Relaxed surfaces of Ga2Te4Zn3 (Pmm2)

Miller indices refer to the conventional cell with roughly a = 4.3 Å, b = 12.9 Å, c = 18.1 Å. A slab's termination, or an adsorbate's site, needn't be the most stable one. Unless it was free, the lattice is the bulk crystal's, which may come from another functional.

A (010) slab (8 Ga, 16 Te and 12 Zn atoms), relaxed in r2SCAN+rVV10 with the first 12 atoms held:
36
Lattice="4.3238 0 0 0 18.1247 0 0 0 25.085" pbc="T T F"
Te 0 6.017 11.4
Te 0 12.082 11.443
Ga 0 17.845 11.448
Zn 2.162 10.577 11.457
Ga 2.162 16.823 11.476
Ga 2.162 4.313 11.681
Te 0 1.377 13.601
Zn 2.162 2.877 13.601
Zn 0 7.504 13.601
Te 2.162 9.025 13.601
Zn 0 13.605 13.601
Te 2.162 15.086 13.601
Te 0 6.213 6.903
Te 0 12.215 6.934
Te 0 0.19 7.046
Zn 2.162 5.01 7.601
Zn 2.162 11.018 7.664
Zn 2.162 17.05 7.735
Te 2.162 3.022 9.243
Zn 0 7.518 9.187
Zn 0 13.534 9.207
Te 2.162 9.036 9.317
Te 2.162 15.056 9.369
Ga 0 1.297 9.54
Ga 2.162 4.273 15.565
Te 0 12.022 15.71
Te 0 5.996 15.784
Zn 2.162 10.503 15.828
Ga 2.162 16.782 15.806
Ga 0 17.801 15.757
Ga 0 1.651 17.258
Zn 0 14.026 17.335
Zn 0 8.006 17.411
Te 2.162 15.214 18.046
Te 2.162 3.139 18.07
Te 2.162 9.207 18.118

A (136) slab (40 Ga, 80 Te and 60 Zn atoms), relaxed in r2SCAN+rVV10 with the first 36 atoms held:
180
Lattice="18.3237 0 0 0.0413 25.7732 0 0 0 23.2905" pbc="T T F"
Ga 12.214 20.191 11.425
Te 16.814 18.129 11.544
Ga 6.151 20.159 11.457
Te 4.571 0.98 11.578
Te 10.678 0.993 11.591
Te 16.787 0.992 11.591
Zn 6.101 3.12 11.57
Zn 12.218 3.13 11.593
Zn 18.308 3.143 11.58
Te 4.578 5.275 11.578
Te 10.685 5.276 11.578
Te 16.793 5.313 11.616
Zn 6.114 7.407 11.57
Zn 12.21 7.415 11.562
Zn 18.324 7.469 11.624
Te 4.616 9.578 11.63
Te 10.692 9.567 11.574
Te 16.769 9.623 11.586
Zn 12.223 11.697 11.556
Ga 5.948 12.003 11.627
Te 10.727 13.853 11.604
Te 16.779 13.893 11.564
Ga 12.025 16.302 11.577
Zn 18.344 20.319 11.587
Te 4.619 22.444 11.585
Te 10.713 22.482 11.603
Te 16.806 22.465 11.564
Zn 6.136 24.601 11.574
Zn 12.243 24.609 11.582
Zn 18.351 24.602 11.574
Zn 4.591 13.979 11.692
Te 6.122 16.12 11.685
Ga 4.601 18.368 11.79
Ga 10.703 18.372 11.786
Ga 0.174 11.765 11.863
Ga 0.218 16.011 11.865
Ga 16.095 22.63 6.53
Ga 12.909 24.837 6.601
Te 4.453 0.961 7.142
Te 10.666 0.951 7.104
Te 4.441 5.294 7.133
Te 10.559 5.315 7.093
Te 10.577 9.594 7.094
Te 16.686 9.566 7.104
Te 16.651 13.897 7.087
Te 16.567 18.251 7.148
Te 16.653 0.921 7.185
Te 16.673 5.273 7.151
Te 4.445 9.656 7.175
Te 10.567 13.861 7.182
Te 12.572 20.545 7.183
Te 4.447 22.407 7.188
Te 4.34 13.989 7.264
Te 4.293 18.224 7.251
Ga 11.773 16.205 7.547
Ga 17.588 20.885 7.585
Ga 11.355 23.024 7.638
Ga 17.715 24.168 7.657
Zn 11.75 3.13 7.789
Zn 11.776 7.433 7.835
Zn 5.64 7.458 7.842
Zn 17.841 11.743 7.837
Zn 17.735 16.112 7.85
Zn 11.165 18.56 7.804
Zn 5.668 3.124 7.856
Zn 17.839 3.074 7.866
Zn 17.893 7.412 7.865
Zn 11.808 11.702 7.858
Zn 5.637 11.828 7.916
Zn 5.703 24.57 7.888
Ga 5.852 16.143 7.96
Ga 5.922 20.309 7.957
Ga 9.424 22.331 9.127
Ga 15.443 22.386 9.115
Zn 9.291 0.921 9.283
Zn 9.192 5.25 9.322
Zn 9.216 9.554 9.338
Zn 15.307 9.561 9.323
Zn 15.31 13.904 9.328
Zn 3.057 0.942 9.364
Zn 15.247 0.889 9.384
Zn 15.298 5.227 9.381
Zn 3.077 5.28 9.372
Te 7.666 7.42 9.441
Zn 3.109 9.626 9.434
Te 13.735 16.015 9.444
Ga 15.061 18.508 9.356
Te 1.427 20.317 9.36
Zn 3.037 22.427 9.434
Te 13.742 24.543 9.422
Te 1.51 24.588 9.402
Te 1.546 3.133 9.463
Te 7.687 3.091 9.459
Te 13.748 3.114 9.462
Te 13.782 7.414 9.47
Te 1.561 7.468 9.506
Te 7.704 11.732 9.5
Te 13.806 11.726 9.464
Te 1.505 11.768 9.483
Ga 9.051 14.146 9.46
Te 1.459 16.079 9.453
Zn 7.685 16.097 9.511
Te 9.207 18.27 9.515
Te 7.749 24.564 9.462
Ga 7.736 20.608 9.594
Ga 13.8 20.622 9.636
Ga 3.192 13.967 9.742
Ga 3.177 18.267 9.756
Ga 9.138 17.946 13.624
Te 1.577 3.103 13.693
Te 7.653 3.117 13.725
Te 13.824 3.144 13.718
Zn 9.143 5.279 13.724
Te 1.609 7.38 13.727
Te 7.672 7.447 13.707
Te 13.836 7.485 13.726
Te 13.785 15.947 13.707
Ga 3.218 18.019 13.744
Te 1.596 20.267 13.708
Te 7.683 20.303 13.73
Te 13.806 20.297 13.68
Te 1.596 24.591 13.704
Te 7.681 24.603 13.72
Te 13.818 24.616 13.717
Zn 3.117 0.941 13.809
Zn 9.204 0.957 13.791
Zn 15.362 0.954 13.819
Zn 3.153 5.219 13.813
Zn 15.381 5.265 13.84
Zn 9.212 9.62 13.78
Te 7.602 11.7 13.803
Te 13.665 11.733 13.751
Ga 8.944 14.105 13.819
Zn 15.338 18.137 13.753
Zn 3.141 22.431 13.8
Zn 9.233 22.442 13.797
Zn 15.357 22.453 13.785
Ga 2.922 9.852 13.868
Zn 1.503 11.819 13.88
Ga 15.404 13.759 13.928
Ga 1.643 16.174 13.88
Ga 15.454 9.773 13.987
Te 3.163 13.92 13.951
Ga 7.551 16.148 14.042
Zn 11.827 3.059 15.306
Zn 17.95 3.064 15.347
Zn 5.676 7.399 15.335
Ga 11.777 7.449 15.322
Zn 11.708 15.978 15.347
Zn 5.673 20.27 15.347
Zn 11.798 20.289 15.292
Zn 17.917 20.362 15.314
Zn 11.828 24.589 15.344
Zn 17.939 24.603 15.339
Zn 5.662 3.1 15.363
Zn 5.69 24.58 15.351
Ga 18.146 16.139 15.493
Ga 18.034 7.551 15.63
Zn 17.269 9.842 15.593
Ga 5.656 15.672 15.587
Ga 5.47 12.135 15.75
Ga 17.086 13.963 15.75
Te 10.57 13.762 15.937
Te 10.603 5.27 15.992
Te 4.483 9.544 16.047
Te 10.648 9.587 16.007
Te 10.541 18.169 15.998
Te 4.436 0.966 16.08
Te 10.552 0.983 16.063
Te 16.677 0.979 16.099
Te 4.461 5.261 16.081
Te 16.771 5.273 16.081
Te 4.45 18.145 16.11
Te 16.658 18.208 16.054
Te 4.465 22.441 16.065
Te 10.602 22.446 16.051
Te 16.682 22.479 16.065
Te 0.28 11.897 16.294
Ga 12.611 11.822 16.527
Ga 4.017 14.054 16.768

A (100) slab (24 Ga, 48 Te and 36 Zn atoms), relaxed in r2SCAN+rVV10 with the first 36 atoms held:
108
Lattice="12.9422 0 0 0 18.1247 0 0 0 25.0695" pbc="T T F"
Ga 2.153 0.279 11.454
Ga 10.789 0.279 11.454
Zn 0 4.52 11.454
Zn 4.314 4.509 11.454
Zn 8.629 4.509 11.454
Te 2.158 6.043 11.454
Te 6.471 6.025 11.454
Te 10.784 6.043 11.454
Zn 4.322 10.539 11.454
Zn 8.62 10.539 11.454
Zn 0 10.621 11.454
Te 2.201 12.108 11.454
Te 6.471 12.061 11.454
Te 10.741 12.108 11.454
Te 0 16.748 11.454
Ga 4.025 16.799 11.454
Ga 8.917 16.799 11.454
Te 6.471 18.06 11.454
Ga 2.125 1.301 13.616
Ga 10.817 1.301 13.616
Zn 6.471 1.506 13.616
Te 0 3.039 13.616
Te 4.294 2.999 13.616
Te 8.649 2.999 13.616
Zn 2.144 7.547 13.616
Zn 6.471 7.524 13.616
Zn 10.798 7.547 13.616
Te 4.315 9.046 13.616
Te 8.627 9.046 13.616
Te 0 9.099 13.616
Zn 6.471 13.545 13.616
Ga 1.92 13.812 13.616
Ga 11.022 13.812 13.616
Te 4.354 15.096 13.616
Te 8.588 15.096 13.616
Zn 0 15.247 13.616
Ga 4.301 16.459 6.801
Ga 8.642 16.459 6.801
Te 6.471 0.013 6.931
Te 2.195 6.235 6.937
Te 10.747 6.235 6.937
Te 0 16.475 6.927
Te 6.471 6.156 6.959
Te 2.189 12.306 7.049
Te 6.471 12.311 6.999
Te 10.754 12.306 7.049
Ga 2.221 17.769 7.51
Ga 10.721 17.769 7.51
Zn 0 5.099 7.614
Zn 4.31 4.959 7.683
Zn 8.633 4.959 7.683
Zn 0 11.114 7.734
Zn 4.336 11.076 7.73
Zn 8.607 11.076 7.73
Zn 6.471 1.296 9.176
Te 0 3.086 9.226
Zn 2.155 7.524 9.232
Zn 6.471 7.489 9.22
Zn 10.787 7.524 9.232
Ga 2.114 1.37 9.28
Ga 10.828 1.37 9.28
Te 4.324 2.945 9.298
Te 8.618 2.945 9.298
Te 4.324 9.034 9.309
Te 8.618 9.034 9.309
Te 0 9.067 9.322
Zn 6.471 13.579 9.301
Ga 1.965 13.835 9.298
Ga 10.978 13.835 9.298
Zn 0 15.204 9.31
Te 4.353 15.161 9.331
Te 8.59 15.161 9.331
Te 2.171 12.138 15.728
Te 10.771 12.138 15.728
Te 6.471 18 15.739
Ga 2.183 18.112 15.68
Ga 10.759 18.112 15.68
Zn 0 4.517 15.808
Zn 4.307 4.492 15.815
Zn 8.635 4.492 15.815
Te 2.158 6.034 15.766
Te 6.471 6.014 15.772
Te 10.784 6.034 15.766
Zn 0 10.63 15.78
Zn 4.278 10.555 15.802
Zn 8.664 10.555 15.802
Te 6.471 12.052 15.756
Te 0 16.575 15.913
Ga 4.068 16.593 15.885
Ga 8.874 16.593 15.885
Ga 2.132 1.693 17.381
Ga 10.811 1.693 17.381
Zn 6.471 1.902 17.359
Zn 6.471 8.046 17.378
Zn 2.145 8.065 17.373
Zn 10.797 8.065 17.373
Zn 6.471 14.068 17.396
Zn 0 14.3 17.686
Te 4.286 3.128 18.072
Te 8.656 3.128 18.072
Te 0 3.174 18.095
Te 4.31 9.25 18.096
Te 8.632 9.25 18.096
Te 0 9.299 18.07
Te 4.241 15.146 18.055
Te 8.701 15.146 18.055
Ga 2.227 13.048 18.453
Ga 10.715 13.048 18.453

A (101) slab (24 Ga, 48 Te and 36 Zn atoms), relaxed in r2SCAN+rVV10 with the first 36 atoms held:
108
Lattice="12.9422 0 0 0 18.6333 0 0 0 25.8382" pbc="T T F"
Zn 2.144 5.836 11.341
Zn 6.471 5.814 11.336
Zn 10.798 5.836 11.341
Te 0 15.287 11.373
Ga 4.025 15.337 11.385
Ga 8.917 15.337 11.385
Te 0 7.346 11.701
Te 4.315 7.294 11.689
Te 8.627 7.294 11.689
Te 6.471 16.564 11.678
Ga 2.153 16.898 11.758
Ga 10.789 16.898 11.758
Zn 0 2.39 12.742
Zn 4.314 2.379 12.739
Zn 8.629 2.379 12.739
Zn 6.471 11.671 12.733
Ga 1.92 11.93 12.795
Ga 11.022 11.93 12.795
Te 2.158 3.871 13.095
Te 6.471 3.854 13.091
Te 10.784 3.871 13.095
Te 4.354 13.179 13.093
Te 8.588 13.179 13.093
Zn 0 13.326 13.128
Zn 4.322 8.244 14.138
Zn 8.62 8.244 14.138
Ga 2.125 17.391 14.098
Ga 10.817 17.391 14.098
Zn 6.471 17.59 14.145
Zn 0 8.325 14.157
Te 0 0.447 14.501
Te 4.294 0.409 14.492
Te 8.649 0.409 14.492
Te 6.471 9.725 14.491
Te 2.201 9.771 14.502
Te 10.741 9.771 14.502
Te 0 16.378 6.922
Ga 1.816 18.513 7.03
Ga 11.127 18.513 7.03
Te 4.303 8.517 7.337
Te 8.64 8.517 7.337
Ga 3.868 17.035 7.318
Ga 9.075 17.035 7.318
Te 0 8.556 7.397
Te 6.471 17.945 7.364
Zn 6.471 7.223 7.746
Zn 2.144 7.213 7.785
Zn 10.798 7.213 7.785
Te 2.136 4.83 8.81
Te 6.471 4.846 8.786
Te 10.806 4.83 8.81
Te 4.323 14.327 8.811
Te 8.619 14.327 8.811
Zn 0 14.637 8.763
Ga 1.907 13.121 8.927
Ga 11.036 13.121 8.927
Zn 0 3.357 9.087
Zn 4.314 3.472 9.139
Zn 8.628 3.472 9.139
Zn 6.471 12.999 9.217
Ga 2.199 18.101 9.587
Ga 10.743 18.101 9.587
Zn 4.304 9.222 9.887
Zn 8.638 9.222 9.887
Zn 0 9.325 9.938
Zn 6.471 18.538 9.873
Te 0 1.169 10.315
Te 6.471 10.685 10.297
Te 2.2 10.779 10.313
Te 10.742 10.779 10.313
Te 4.258 1.28 10.359
Te 8.684 1.28 10.359
Zn 2.14 4.727 15.643
Zn 6.471 4.695 15.642
Zn 10.802 4.727 15.643
Te 0 14.299 15.573
Ga 4.102 14.162 15.674
Ga 8.841 14.162 15.674
Te 4.314 6.242 15.812
Te 8.628 6.242 15.812
Te 0 6.299 15.819
Te 6.471 15.538 15.868
Ga 2.253 15.727 15.859
Ga 10.689 15.727 15.859
Zn 0 12.015 16.842
Zn 4.298 1.538 16.959
Zn 8.645 1.538 16.959
Zn 0 1.567 16.953
Zn 6.471 10.687 16.968
Ga 2.113 10.955 17.071
Ga 10.829 10.955 17.071
Te 4.403 12.242 17.445
Te 8.539 12.242 17.445
Te 2.155 2.949 17.474
Te 6.471 2.908 17.465
Te 10.787 2.949 17.474
Zn 4.348 7.825 17.835
Zn 8.594 7.825 17.835
Zn 0 7.921 17.825
Ga 2.137 17.003 17.884
Ga 10.806 17.003 17.884
Zn 6.471 17.206 17.905
Te 2.2 8.887 18.79
Te 10.742 8.887 18.79
Te 4.278 18.212 18.837
Te 8.664 18.212 18.837
Te 6.471 8.835 18.852
Te 0 18.234 18.868
